Relaxed structures: Fm-3m Al(111) on Pmmn Cu3Ge(100)

13 cells of Al(111) on 4 of Cu3Ge(100), with [4-1-3] along [010]; the film is strained by +2.9% and +2.9% in the plane and −2.1% along its normal. The learned potential PET-MAD placed the film on the substrate, for up to three pairs of terminations. DFT then relaxed up to 6 Å on each side of the interface, with the rest of the substrate held and the rest of the film rigid, and the same atoms of each slab alone.

The interface (Al78Cu72Ge24), relaxed in r2SCAN+rVV10:
174
Lattice="0 10.4363 0 -9.0388 -5.2182 0 0 0 38.4" pbc="T T F"
Ge -5.293 -2.605 7.245
Ge -5.293 2.613 7.245
Ge -0.773 2.613 7.245
Ge -0.773 7.831 7.245
Cu -7.527 -3.892 7.391
Cu -7.529 -1.321 7.392
Cu -3.01 -1.321 7.392
Cu -5.272 0.004 7.378
Cu -0.752 0.004 7.378
Cu -7.527 1.326 7.391
Cu -3.007 1.326 7.391
Cu -7.529 3.897 7.392
Cu -3.01 3.897 7.392
Cu -5.272 5.222 7.378
Cu -0.752 5.222 7.378
Cu -3.007 6.544 7.391
Cu -6.021 -1.327 9.443
Ge -8.24 0.003 9.412
Ge -3.721 0.003 9.412
Cu -6.022 1.332 9.445
Cu -1.502 1.333 9.445
Cu -6.021 3.891 9.443
Cu -1.502 3.891 9.443
Ge -8.24 5.221 9.412
Ge -3.721 5.221 9.412
Cu -6.022 6.551 9.445
Cu -1.502 6.551 9.445
Cu -1.502 9.109 9.443
Cu -8.327 -2.607 9.455
Cu -8.327 2.611 9.455
Cu -3.807 2.611 9.455
Cu -3.807 7.829 9.455
Cu -7.518 -3.92 11.499
Ge -5.298 -2.609 11.528
Cu -7.519 -1.297 11.498
Cu -2.999 -1.297 11.498
Cu -5.252 0 11.496
Cu -0.733 0 11.496
Cu -7.518 1.298 11.499
Cu -2.998 1.298 11.499
Ge -5.298 2.609 11.528
Ge -0.779 2.609 11.528
Cu -7.519 3.921 11.498
Cu -2.999 3.921 11.498
Cu -5.252 5.218 11.496
Cu -0.733 5.218 11.496
Cu -2.998 6.516 11.499
Ge -0.779 7.827 11.528
Cu -8.293 -2.604 13.576
Cu -6.03 -1.307 13.569
Ge -8.245 0.024 13.559
Ge -3.729 0.005 13.576
Cu -6.025 1.31 13.608
Cu -1.519 1.299 13.584
Cu -8.286 2.612 13.61
Cu -3.776 2.613 13.605
Cu -6.051 3.895 13.595
Cu -1.537 3.914 13.579
Ge -8.256 5.206 13.554
Ge -3.732 5.222 13.565
Cu -6.017 6.522 13.574
Cu -1.513 6.533 13.589
Cu -3.758 7.833 13.6
Cu -1.534 9.118 13.592
Cu -7.514 -3.951 15.59
Ge -5.297 -2.631 15.649
Cu -7.482 -1.295 15.599
Ge -0.811 2.627 15.617
Cu -0.724 5.252 15.646
Cu -2.988 -1.333 15.714
Cu -5.249 -0.014 15.683
Cu -0.785 -0.016 15.653
Cu -7.483 1.319 15.7
Cu -3.002 1.321 15.683
Ge -5.295 2.602 15.732
Cu -7.507 3.903 15.702
Cu -2.985 3.927 15.686
Cu -5.27 5.182 15.662
Cu -2.989 6.522 15.69
Ge -0.789 7.831 15.699
Cu -8.29 -2.621 17.574
Ge -8.137 -0.07 17.665
Ge -3.72 0.038 17.705
Ge -8.372 5.237 17.657
Ge -3.785 5.226 17.694
Cu -6.121 6.43 17.725
Cu -6.012 -1.454 17.769
Cu -1.508 1.458 17.788
Cu -8.31 2.558 17.805
Cu -1.435 4.032 17.75
Cu -5.964 1.238 17.905
Cu -3.719 2.711 17.914
Cu -6.128 3.831 17.903
Cu -1.51 6.598 17.865
Cu -3.81 7.764 17.886
Cu -1.555 9.187 17.895
Al -5.529 -3.065 19.913
Al -6.914 2.335 19.949
Al -2.047 3.075 19.912
Al -0.268 5.285 19.93
Al -0.627 8.067 19.939
Al -8.299 -2.618 20.016
Al -3.352 -1.324 19.976
Al -6.416 -0.408 19.979
Al -1.113 0.408 19.994
Al -4.226 1.365 19.986
Al -4.712 4.136 19.971
Al -7.285 5.137 19.954
Al -2.87 6.259 19.973
Al -8.709 -4.217 22.232
Al -6.686 -2.148 22.226
Al -1.79 -1.025 22.226
Al -4.626 -0.19 22.205
Al -7.449 0.656 22.197
Al -2.501 1.751 22.211
Al -5.298 2.622 22.228
Al -8.058 3.472 22.183
Al -0.446 3.775 22.213
Al -3.167 4.602 22.178
Al -5.901 5.479 22.225
Al -1.141 6.626 22.212
Al -3.904 7.475 22.22
Al -7.12 -3.787 24.468
Al -5.034 -1.78 24.468
Al -7.815 -0.977 24.468
Al -2.948 0.227 24.468
Al -5.729 1.03 24.468
Al -8.511 1.832 24.468
Al -0.862 2.234 24.468
Al -3.644 3.037 24.468
Al -6.425 3.839 24.468
Al -1.558 5.044 24.468
Al -4.339 5.846 24.468
Al -2.253 7.853 24.468
Al -0.167 9.86 24.468
Al -8.279 -2.583 26.716
Al -3.412 -1.379 26.716
Al -6.193 -0.576 26.716
Al -8.974 0.227 26.716
Al -1.326 0.628 26.716
Al -4.107 1.431 26.716
Al -6.888 2.234 26.716
Al -2.021 3.438 26.716
Al -4.803 4.241 26.716
Al -7.584 5.044 26.716
Al -2.717 6.248 26.716
Al -5.498 7.051 26.716
Al -0.631 8.255 26.716
Al -8.741 -4.189 28.958
Al -6.655 -2.182 28.958
Al -1.788 -0.977 28.958
Al -4.569 -0.174 28.958
Al -7.35 0.628 28.958
Al -2.483 1.832 28.958
Al -5.264 2.635 28.958
Al -8.045 3.438 28.958
Al -0.397 3.839 28.958
Al -3.178 4.642 28.958
Al -5.959 5.445 28.958
Al -1.092 6.649 28.958
Al -3.873 7.452 28.958
Al -7.122 -3.792 31.235
Al -5.036 -1.785 31.235
Al -7.817 -0.982 31.235
Al -2.95 0.222 31.235
Al -5.731 1.025 31.235
Al -8.513 1.828 31.235
Al -0.864 2.229 31.235
Al -3.645 3.032 31.235
Al -6.427 3.835 31.235
Al -1.56 5.039 31.235
Al -4.341 5.842 31.235
Al -2.255 7.849 31.235
Al -0.169 9.856 31.235

The strained slab of Fm-3m Al(111) alone (Al78), relaxed in r2SCAN+rVV10:
78
Lattice="0 10.4363 0 -9.0388 -5.2182 0 0 0 25.6" pbc="T T F"
Al -8.301 -2.615 7.142
Al -3.434 -1.411 7.142
Al -6.215 -0.608 7.142
Al -8.996 0.195 7.142
Al -1.348 0.596 7.142
Al -4.129 1.399 7.142
Al -6.91 2.202 7.142
Al -2.043 3.406 7.142
Al -4.825 4.209 7.142
Al -7.606 5.012 7.142
Al -2.739 6.216 7.142
Al -5.52 7.019 7.142
Al -0.653 8.223 7.142
Al -8.768 -4.224 9.442
Al -6.682 -2.217 9.442
Al -1.815 -1.013 9.442
Al -4.596 -0.21 9.442
Al -7.378 0.592 9.442
Al -2.511 1.797 9.442
Al -5.292 2.599 9.442
Al -8.073 3.402 9.442
Al -0.425 3.804 9.442
Al -3.206 4.606 9.442
Al -5.987 5.409 9.442
Al -1.12 6.613 9.442
Al -3.901 7.416 9.442
Al -7.136 -3.817 11.676
Al -5.05 -1.81 11.676
Al -7.831 -1.008 11.676
Al -2.964 0.197 11.676
Al -5.745 0.999 11.676
Al -8.527 1.802 11.676
Al -0.878 2.204 11.676
Al -3.66 3.006 11.676
Al -6.441 3.809 11.676
Al -1.574 5.013 11.676
Al -4.355 5.816 11.676
Al -2.269 7.823 11.676
Al -0.183 9.83 11.676
Al -8.295 -2.613 13.924
Al -3.428 -1.409 13.924
Al -6.209 -0.606 13.924
Al -8.99 0.197 13.924
Al -1.342 0.598 13.924
Al -4.123 1.401 13.924
Al -6.904 2.204 13.924
Al -2.037 3.408 13.924
Al -4.818 4.211 13.924
Al -7.6 5.013 13.924
Al -2.733 6.218 13.924
Al -5.514 7.02 13.924
Al -0.647 8.225 13.924
Al -8.757 -4.219 16.166
Al -6.671 -2.212 16.166
Al -1.804 -1.008 16.166
Al -4.585 -0.205 16.166
Al -7.366 0.598 16.166
Al -2.499 1.802 16.166
Al -5.28 2.605 16.166
Al -8.061 3.408 16.166
Al -0.413 3.809 16.166
Al -3.194 4.612 16.166
Al -5.975 5.415 16.166
Al -1.108 6.619 16.166
Al -3.889 7.422 16.166
Al -7.138 -3.822 18.443
Al -5.052 -1.815 18.443
Al -7.833 -1.012 18.443
Al -2.966 0.192 18.443
Al -5.747 0.995 18.443
Al -8.529 1.798 18.443
Al -0.88 2.199 18.443
Al -3.662 3.002 18.443
Al -6.443 3.805 18.443
Al -1.576 5.009 18.443
Al -4.357 5.812 18.443
Al -2.271 7.819 18.443
Al -0.185 9.825 18.443
